Crystal record: Mo2As2O (R-3m)

The formula and the starting structure were drawn at random, so another structure may well be more stable.

VASP relaxed the cell in PBEsol, with PBE PAW potentials (O, As, Mo_sv), a 520 eV cutoff, Gaussian smearing of 0.1 eV. That geometry also served for r2SCAN (VASP).

Computing times, on virtual CPUs of a shared server
Method | k-points | One run
PBEsol (VASP) | 10×10×10 | 2.5 min on 1 CPU
r2SCAN (VASP) | 10×10×10 | 4.5 min on 2 CPUs
One run is the wall time to compute the 5-atom cell from scratch, at fixed geometry with those k-points, plus any analysis of its bands, orbitals and charges, which differs between methods.

The density of states is a broadened average over interpolated bands, and can be 20% or more from the value at the Fermi level itself.

The crystal is trigonal (R-3m). Its primitive cell in extended XYZ format, in Å:
5
Lattice="2.114 3.6616 0 -2.114 3.6616 0 0 -2.441 6.3148" pbc="T T T"
O 0 2.441 3.157
As 0 0 4.964
As 0 4.882 1.351
Mo 0 2.441 5.043
Mo 0 2.441 1.271

Method | Formation energy (eV/atom) | Volume per atom (Å³) | Density of states at E_F (states/eV per atom)
PBEsol | −0.182 | 19.55 | 0.70
r2SCAN | n/a | n/a | 0.63

It has no band gap in PBEsol, and the states at the Fermi level are mainly Mo d. The machine-learned potential SevenNet-l3i5 has no result, as it relaxes the parent to another structure.